Relaxed crystal structures

Ba2Co2AlF11 (P32), relaxed in r2SCAN+U:
{"group": "P3_2", "cell": {"a": 7.318, "c": 14.135}, "sites": [["Ba", "3a", 0.0159, 0.1725, 0], ["Ba", "3a", 0.5266, 0.2028, 0.802], ["Co", "3a", 0.1042, 0.4783, 0.7455], ["Co", "3a", 0.3286, 0.3138, 0.5867], ["Al", "3a", 0.1674, 0.5054, 0.2644], ["F", "3a", 0.0329, 0.1781, 0.5474], ["F", "3a", 0.0842, 0.3971, 0.1525], ["F", "3a", 0.0707, 0.7253, 0.0548], ["F", "3a", 0.0756, 0.6023, 0.6049], ["F", "3a", 0.2171, 0.564, 0.8906], ["F", "3a", 0.2288, 0.5879, 0.3865], ["F", "3a", 0.2489, 0.0084, 0.6457], ["F", "3a", 0.3099, 0.1219, 0.1128], ["F", "3a", 0.4259, 0.3911, 0.9408], ["F", "3a", 0.4141, 0.3245, 0.4498], ["F", "3a", 0.5746, 0.2008, 0.2904]]}

LiNiCoF6 (P42nm), relaxed in r2SCAN+U:
{"group": "P4_2nm", "cell": {"a": 4.588, "c": 9.087}, "sites": [["Li", "2a", 0, 0, 0], ["Ni", "2a", 0, 0, 0.3365], ["Co", "2a", 0, 0, 0.6698], ["F", "4c", 0.1956, 0.1956, 0.5077], ["F", "4c", 0.1964, 0.1964, 0.8309], ["F", "4c", 0.2099, 0.2099, 0.172]]}

Li4CoF7 (P1), relaxed in r2SCAN+U:
{"group": "P1", "cell": {"a": 4.997, "b": 4.97, "c": 5.059, "alpha": 95.23, "beta": 99.96, "gamma": 101.94}, "sites": [["Co", "1a", 0, 0, 0], ["Li", "1a", 0.4174, 0.6774, 0.8361], ["Li", "1a", 0.8536, 0.4037, 0.6178], ["Li", "1a", 0.6561, 0.8218, 0.3992], ["Li", "1a", 0.3072, 0.1478, 0.5469], ["F", "1a", 0.5177, 0.5001, 0.5346], ["F", "1a", 0.9402, 0.1742, 0.3354], ["F", "1a", 0.0771, 0.792, 0.6823], ["F", "1a", 0.3345, 0.9315, 0.2053], ["F", "1a", 0.6562, 0.0468, 0.7501], ["F", "1a", 0.1736, 0.32, 0.8777], ["F", "1a", 0.7688, 0.6842, 0.0729]]}

KBaCoF6 (F-43m), relaxed in r2SCAN+U:
{"group": "F-43m", "cell": {"a": 8.02}, "sites": [["K", "4a", 0, 0, 0], ["Ba", "4b", 0.5, 0.5, 0.5], ["Co", "4c", 0.25, 0.25, 0.25], ["F", "24g", 0.0209, 0.25, 0.25]]}

CsBaCoF6 (F-43m), relaxed in r2SCAN+U:
{"group": "F-43m", "cell": {"a": 8.36}, "sites": [["Cs", "4a", 0, 0, 0], ["Ba", "4b", 0.5, 0.5, 0.5], ["Co", "4c", 0.25, 0.25, 0.25], ["F", "24g", 0.0294, 0.25, 0.25]]}

LiCoAlF6 (P42nm), relaxed in r2SCAN+U:
{"group": "P4_2nm", "cell": {"a": 4.562, "c": 8.895}, "sites": [["Li", "2a", 0, 0, 0], ["Co", "2a", 0, 0, 0.3286], ["Al", "2a", 0, 0, 0.6644], ["F", "4c", 0.1905, 0.1905, 0.5144], ["F", "4c", 0.1877, 0.1877, 0.8165], ["F", "4c", 0.2185, 0.2185, 0.1623]]}
